Relaxed crystal structures

Os7B3 (P63mc), relaxed in r2SCAN:
{"group": "P6_3mc", "cell": {"a": 7.525, "c": 4.779}, "sites": [["Os", "2b", "1/3", "2/3", 0], ["Os", "6c", 0.12, 0.88, 0.1566], ["Os", "6c", 0.4562, 0.5438, 0.4976], ["B", "6c", 0.1895, 0.8105, 0.7539]]}

Ir7B3 (P63mc), relaxed in r2SCAN:
{"group": "P6_3mc", "cell": {"a": 7.538, "c": 4.923}, "sites": [["Ir", "2b", "1/3", "2/3", 0], ["Ir", "6c", 0.1193, 0.8807, 0.1148], ["Ir", "6c", 0.4555, 0.5445, 0.5005], ["B", "6c", 0.1884, 0.8116, 0.7358]]}

Mo7B3 (P63mc), relaxed in r2SCAN:
{"group": "P6_3mc", "cell": {"a": 7.785, "c": 4.808}, "sites": [["Mo", "2b", "1/3", "2/3", 0], ["Mo", "6c", 0.1256, 0.8744, 0.2007], ["Mo", "6c", 0.4564, 0.5436, 0.4763], ["B", "6c", 0.1891, 0.8109, 0.7674]]}
